Relaxed surfaces of CsPd2P2 (I4/mmm)

Miller indices refer to the conventional cell with roughly a = 4.2 Å, c = 13.8 Å. A slab's termination, or an adsorbate's site, needn't be the most stable one. Unless it was free, the lattice is the bulk crystal's, which may come from another functional.

A (001) slab (4 Cs, 8 P and 8 Pd atoms), relaxed in r2SCAN:
20
Lattice="5.9501 0 0 0 5.9501 0 0 0 30.1079" pbc="T T F"
Cs 0 0 8.521
P 2.975 0 10.497
P 0 2.975 10.497
Pd 1.496 1.496 11.615
Pd 4.454 1.496 11.615
Pd 1.496 4.454 11.615
Pd 4.454 4.454 11.615
P 0 0 12.703
P 2.975 2.975 12.751
Cs 2.975 0 15.054
Cs 0 2.975 15.054
P 0 0 17.357
P 2.975 2.975 17.405
Pd 1.479 1.479 18.493
Pd 4.471 1.479 18.493
Pd 1.479 4.471 18.493
Pd 4.471 4.471 18.493
P 2.975 0 19.611
P 0 2.975 19.611
Cs 2.975 2.975 21.587

A (001) slab (2 Cs, 4 P and 4 Pd atoms), relaxed in r2SCAN with the first 4 atoms held:
10
Lattice="4.2073 0 0 0 4.2073 0 0 0 27.7871" pbc="T T F"
Pd 2.104 0 11.622
Pd 0 2.104 11.622
P 0 0 12.733
Cs 2.104 2.104 15.054
Cs 0 0 8.515
P 2.104 2.104 10.469
P 0 0 17.354
Pd 2.104 0 18.472
Pd 0 2.104 18.472
P 2.104 2.104 19.527

A (103) slab (5 Cs, 10 P and 10 Pd atoms), relaxed in r2SCAN:
25
Lattice="4.2073 0 0 -2.1037 9.3243 0 0 0 30.3172" pbc="T T F"
Pd 2.104 2.663 8.591
P 0 3.534 8.873
Cs 2.104 6.658 8.856
P 2.104 0.406 9.038
Pd 0 1.266 9.705
Pd 0 9.04 11.287
P 0 0.504 11.978
P 0 6.799 12.001
Cs 2.104 3.686 12.082
Pd 2.104 7.563 12.822
Pd 0 6.226 14.288
P 2.104 6.897 15.125
Cs 2.104 0.781 15.159
P 0 3.99 15.192
Pd 2.104 4.661 16.03
Pd 0 3.324 17.495
Cs 0 7.201 18.235
P 0 1.059 18.339
P 2.104 4.088 18.316
Pd 2.104 1.847 19.03
Pd 0 0.296 20.612
P 2.104 1.156 21.279
P 2.104 7.353 21.445
Cs 0 4.229 21.461
Pd 0 8.223 21.726

A (105) slab (12 Cs, 24 P and 24 Pd atoms), relaxed in r2SCAN with the first 22 atoms held:
60
Lattice="8.4146 0 0 -2.1037 12.5598 0 0 0 30.1758" pbc="T T F"
Cs 2.104 5.513 12.789
Cs 6.311 5.513 12.789
Pd 0 10.912 13.363
Pd 4.207 10.912 13.363
P 0 8.543 13.582
P 4.207 8.543 13.582
P 2.104 11.519 14.294
P 6.311 11.519 14.294
Pd 2.104 9.15 14.513
Pd 6.311 9.15 14.513
Cs 2.104 1.989 15.088
Cs 6.311 1.989 15.088
Pd 0 7.388 15.663
Pd 4.207 7.388 15.663
P 0 5.019 15.882
P 4.207 5.019 15.882
P 2.104 7.996 16.593
P 6.311 7.996 16.593
Pd 2.104 5.627 16.812
Pd 6.311 5.627 16.812
Cs 0 11.026 17.387
Cs 4.207 11.026 17.387
Cs 0.002 0.348 8.205
P 2.103 3.046 9.074
P 6.305 3.046 9.063
Pd 6.307 5.325 9.147
Pd 2.101 5.325 9.161
P 4.205 6.107 9.647
P -0.004 6.118 9.651
Pd -0.006 3.713 9.937
Pd 4.206 3.698 9.921
Cs 2.107 9.038 10.532
Cs 6.306 8.967 10.617
Pd 2.119 1.832 11.065
Pd 6.306 1.839 11.059
P -0.006 12.018 11.224
P 4.214 12.023 11.225
P 0.004 2.42 11.954
P 4.212 2.425 11.967
Pd 0.001 0.029 12.191
Pd 4.207 0.029 12.179
Pd -0.001 3.949 17.985
Pd 4.208 3.95 17.997
P -0.004 1.559 18.221
P 4.203 1.554 18.209
P 2.097 4.515 18.951
P 6.317 4.52 18.951
Pd 2.108 2.14 19.117
Pd 6.296 2.147 19.11
Cs 4.204 7.5 19.644
Cs 0.004 7.572 19.559
Pd 0.006 0.266 20.239
Pd 4.208 0.281 20.254
P 2.106 10.431 20.529
P 6.315 10.42 20.525
Pd 0.004 11.214 21.028
Pd 4.21 11.214 21.015
P 2.11 0.933 21.113
P 6.312 0.933 21.102
Cs -0.002 3.631 21.971

A (102) slab (6 Cs, 12 P and 12 Pd atoms), relaxed in r2SCAN:
30
Lattice="4.2073 0 0 0 16.1016 0 0 0 26.5092" pbc="T T F"
P 0 8.055 8.23
Cs 2.104 4.849 8.682
Pd 2.104 8.501 9.003
Pd 2.104 0.824 9.225
P 0 1.735 9.309
P 2.104 14.763 9.966
Cs 0 11.751 10.267
Pd 0 7.759 10.634
Pd 0 15.736 10.573
P 2.104 8.737 11.28
P 0 5.666 11.839
Pd 2.104 6.635 12.283
Pd 2.104 14.72 12.285
Cs 2.104 2.567 12.351
P 0 15.501 13.007
P 2.104 12.66 13.502
Pd 0 5.424 14.226
Cs 0 9.492 14.158
Pd 0 13.441 14.224
P 2.104 6.393 14.67
P 0 3.323 15.229
Pd 2.104 4.301 15.875
Pd 2.104 12.425 15.936
Cs 2.104 0.308 16.243
P 0 13.397 16.543
P 2.104 10.324 17.2
Pd 0 11.235 17.284
Pd 0 3.559 17.506
Cs 0 7.21 17.828
P 2.104 4.005 18.279
